Relaxed structures: Pna21 BeSiN2(010) on Pbcn AlTaO4(010)

1 cell of BeSiN2(010) on 1 of AlTaO4(010), with [001] along [100]; the film is strained by −4.4% and −4.5% in the plane and +2.5% along its normal. The learned potential PET-MAD placed the film on the substrate, for up to three pairs of terminations. DFT then relaxed up to 6 Å on each side of the interface, with the rest of the substrate held and the rest of the film rigid, and the same atoms of each slab alone.

The interface (8 Al, 12 Be, 24 N, 32 O, 12 Si and 8 Ta atoms), relaxed in r2SCAN+rVV10:
96
Lattice="4.4625 0 0 0 4.7488 0 0 0 53.76" pbc="T T F"
O 3.284 2.503 7.369
O 1.181 4.622 7.368
Al 0 1.188 7.73
Ta 2.231 3.562 8.551
O 3.498 0.291 8.911
O 0.965 2.085 8.91
O 3.224 2.721 10.289
O 1.238 4.404 10.289
Ta 4.462 1.187 10.59
Al 2.231 3.561 11.657
O 3.275 0.355 11.797
O 1.19 2.018 11.795
O 3.27 2.737 13.074
O 1.193 4.386 13.074
Al 2.231 1.187 13.162
Ta 0 3.562 14.326
O 3.242 0.387 14.54
O 1.221 1.987 14.54
O 3.452 2.762 15.953
O 1.01 4.362 15.953
Ta 2.231 1.187 16.167
Al 0 3.562 17.331
O 3.424 0.363 17.418
O 1.039 2.011 17.418
O 3.424 2.737 18.704
O 1.039 4.386 18.704
Al 0 1.187 18.791
Ta 2.231 3.562 19.955
O 3.452 0.387 20.169
O 1.01 1.987 20.169
O 3.242 2.762 21.583
O 1.221 4.362 21.583
Ta 0 1.187 21.796
O 3.27 0.363 23.048
O 1.193 2.011 23.048
Al 2.231 3.562 22.96
O 3.272 2.735 24.333
O 1.189 4.389 24.325
Al 2.232 1.19 24.433
Ta 4.441 3.605 25.572
O 3.242 0.382 25.8
O 1.242 2.004 25.823
O 3.504 2.735 27.226
O 0.965 4.438 27.178
Ta 2.193 1.288 27.46
Al 0.091 3.655 28.543
O 1.063 2.076 28.661
O 3.165 0.115 28.779
N 0.95 4.179 30.196
N 3.305 2.638 30.275
Si 2.615 4.198 30.262
Be 0.465 2.625 30.507
Be 0.452 0.206 31.656
N 3.223 0.222 31.671
Si 2.744 1.842 31.693
N 1.029 1.824 31.783
Si 0.49 2.617 33.218
N 3.242 2.577 33.177
N 1.006 4.231 33.197
Be 2.701 4.21 33.181
Si 0.487 0.241 34.656
N 3.237 0.192 34.672
Be 2.708 1.82 34.659
N 1.015 1.857 34.661
Be 0.473 2.603 36.131
N 3.243 2.563 36.146
N 1.007 4.234 36.112
Si 2.717 4.175 36.129
Be 0.473 0.228 37.598
N 3.243 0.189 37.582
Si 2.717 1.8 37.599
N 1.007 1.86 37.616
Si 0.486 2.62 39.069
N 3.239 2.562 39.053
N 1.013 4.232 39.087
Be 2.706 4.194 39.07
Si 0.487 0.246 40.539
Be 2.706 1.819 40.538
N 1.014 1.857 40.521
N 3.24 0.188 40.556
Be 0.473 2.603 42.011
N 3.243 2.563 42.016
N 1.007 4.234 41.993
Si 2.717 4.175 42.009
Be 0.468 0.237 43.441
N 3.243 0.183 43.46
Si 2.716 1.796 43.456
N 1.006 1.865 43.489
N 3.241 2.546 44.922
Si 0.487 2.626 44.957
N 1.024 4.229 44.961
Be 2.713 4.172 45.019
Si 0.341 0.371 46.235
Be 2.62 1.641 46.211
N 1.047 1.869 46.39
N 3.212 0.168 46.473

The strained slab of Pna21 BeSiN2(010) alone (12 Be, 24 N and 12 Si atoms), relaxed in r2SCAN+rVV10:
48
Lattice="4.4625 0 0 0 4.7488 0 0 0 30.24" pbc="T T F"
N 3.29 2.557 7.035
N 0.995 4.256 6.96
Be 0.409 2.767 7.204
Si 2.591 4.06 7.184
Be 0.493 0.251 8.411
N 3.267 0.191 8.476
Si 2.734 1.799 8.474
N 1.021 1.87 8.514
Si 0.5 2.622 9.98
N 3.249 2.554 9.953
N 1.026 4.238 9.981
Be 2.716 4.184 9.993
Si 0.504 0.242 11.438
Be 2.72 1.815 11.439
N 1.026 1.86 11.43
N 3.254 0.186 11.457
Be 0.488 2.6 12.913
N 3.258 2.56 12.929
N 1.022 4.23 12.895
Si 2.732 4.171 12.912
Be 0.488 0.225 14.381
N 3.258 0.186 14.364
Si 2.732 1.797 14.381
N 1.022 1.856 14.398
N 3.253 2.559 15.835
Si 0.5 2.617 15.851
N 1.028 4.228 15.869
Be 2.721 4.191 15.852
Si 0.501 0.243 17.322
N 3.254 0.184 17.339
Be 2.721 1.816 17.32
N 1.029 1.854 17.303
Be 0.488 2.6 18.793
N 3.258 2.56 18.799
N 1.022 4.23 18.775
Si 2.732 4.171 18.792
Be 0.483 0.234 20.223
N 3.258 0.18 20.242
Si 2.731 1.792 20.239
N 1.021 1.862 20.271
N 3.256 2.543 21.705
Si 0.502 2.623 21.739
N 1.039 4.226 21.743
Be 2.728 4.169 21.802
Si 0.356 0.367 23.017
Be 2.635 1.638 22.993
N 1.062 1.866 23.172
N 3.227 0.164 23.256

The interface (8 Al, 12 Be, 24 N, 32 O, 12 Si and 8 Ta atoms), relaxed in r2SCAN+rVV10:
96
Lattice="4.4625 0 0 0 4.7488 0 0 0 53.76" pbc="T T F"
O 3.284 2.503 7.374
O 1.181 4.622 7.373
Al 0 1.188 7.735
Ta 2.231 3.562 8.556
O 3.498 0.291 8.916
O 0.965 2.085 8.915
O 3.224 2.721 10.293
O 1.238 4.404 10.294
Ta 4.462 1.187 10.595
Al 2.231 3.561 11.661
O 3.275 0.355 11.802
O 1.19 2.018 11.8
O 3.27 2.737 13.079
O 1.193 4.386 13.079
Al 2.231 1.187 13.167
Ta 0 3.562 14.33
O 3.242 0.387 14.544
O 1.221 1.987 14.544
O 3.452 2.762 15.958
O 1.01 4.362 15.958
Ta 2.231 1.187 16.172
Al 0 3.562 17.335
O 3.424 0.363 17.423
O 1.039 2.011 17.423
O 3.424 2.737 18.709
O 1.039 4.386 18.709
Al 0 1.187 18.796
Ta 2.231 3.562 19.96
O 3.452 0.387 20.174
O 1.01 1.987 20.174
O 3.242 2.762 21.587
O 1.221 4.362 21.587
Ta 0 1.187 21.801
Al 2.231 3.562 22.965
O 3.27 0.363 23.052
O 1.193 2.011 23.052
O 3.27 2.738 24.336
O 1.184 4.389 24.327
Al 2.229 1.188 24.433
Ta 0.02 3.548 25.581
O 3.204 0.364 25.824
O 1.248 2.01 25.825
O 0.942 4.469 27.146
O 3.538 2.646 27.195
Ta 2.326 1.21 27.454
Al 0.215 3.765 28.614
O 3.14 4.668 28.59
O 1.05 2.162 28.739
N 0.97 4.649 30.122
Be 2.642 0.142 30.222
Si 0.474 1.504 30.238
N 3.272 1.749 30.237
N 1.021 2.357 31.632
Be 0.471 3.99 31.637
Si 2.73 2.478 31.662
N 3.232 4.101 31.668
N 1.004 0.013 33.138
Si 2.716 0.098 33.135
Be 0.474 1.644 33.132
N 3.244 1.714 33.129
N 1.012 2.395 34.615
Be 2.706 2.445 34.606
Si 0.486 4.011 34.598
N 3.237 4.074 34.585
N 1.012 0.026 36.052
Be 2.705 0.064 36.069
Si 0.485 1.637 36.07
N 3.238 1.696 36.087
N 1.006 2.399 37.523
Si 2.716 2.458 37.54
Be 0.472 4.029 37.542
N 3.242 4.069 37.558
N 1.006 0.024 39.027
Si 2.716 0.083 39.01
Be 0.472 1.655 39.009
N 3.242 1.694 38.993
N 1.012 2.401 40.498
Be 2.705 2.438 40.481
Si 0.484 4.012 40.48
N 3.237 4.07 40.464
N 1.012 0.026 41.932
Be 2.705 0.064 41.949
Si 0.485 1.637 41.95
N 3.24 1.694 41.958
N 1.008 2.398 43.398
Si 2.716 2.461 43.399
Be 0.471 4.025 43.382
N 3.241 4.076 43.432
N 1.015 0.023 44.9
Si 2.727 0.088 44.905
Be 0.485 1.627 44.947
N 3.25 1.699 44.859
Be 2.598 2.54 46.164
Si 0.408 3.792 46.154
N 3.248 4.048 46.333
N 1.061 2.328 46.414

The strained slab of Pna21 BeSiN2(010) alone (12 Be, 24 N and 12 Si atoms), relaxed in r2SCAN+rVV10:
48
Lattice="4.4625 0 0 0 4.7488 0 0 0 30.24" pbc="T T F"
N 3.238 1.663 7.045
N 1.048 4.694 6.963
Be 2.593 0.141 7.196
Si 0.397 1.41 7.219
Be 0.474 3.993 8.437
N 1.003 2.386 8.482
Si 2.716 2.45 8.473
N 3.241 4.062 8.523
N 0.998 0.011 9.987
Si 2.709 0.073 9.984
Be 0.463 1.638 9.995
N 3.232 1.692 9.955
Be 2.697 2.428 11.443
Si 0.48 4.001 11.44
N 3.231 4.056 11.433
N 1.004 2.385 11.46
N 1.005 0.014 12.894
Be 2.697 0.052 12.911
Si 0.477 1.624 12.913
N 3.231 1.683 12.93
N 0.998 2.386 14.366
Si 2.708 2.445 14.383
Be 0.464 4.017 14.384
N 3.234 4.056 14.4
N 3.234 1.681 15.835
N 0.998 0.011 15.869
Si 2.708 0.07 15.852
Be 0.464 1.642 15.852
N 1.004 2.388 17.341
Be 2.697 2.425 17.323
Si 0.477 3.999 17.323
N 3.229 4.057 17.306
N 1.005 0.014 18.775
Be 2.697 0.052 18.791
Si 0.477 1.624 18.793
N 3.232 1.681 18.8
N 1.001 2.385 20.241
Si 2.709 2.448 20.242
Be 0.463 4.012 20.224
N 3.233 4.063 20.274
N 1.008 0.011 21.742
Si 2.719 0.075 21.748
N 3.243 1.687 21.702
Be 0.477 1.614 21.789
Be 2.59 2.527 23.007
Si 0.401 3.779 22.996
N 3.241 4.035 23.175
N 1.053 2.315 23.257
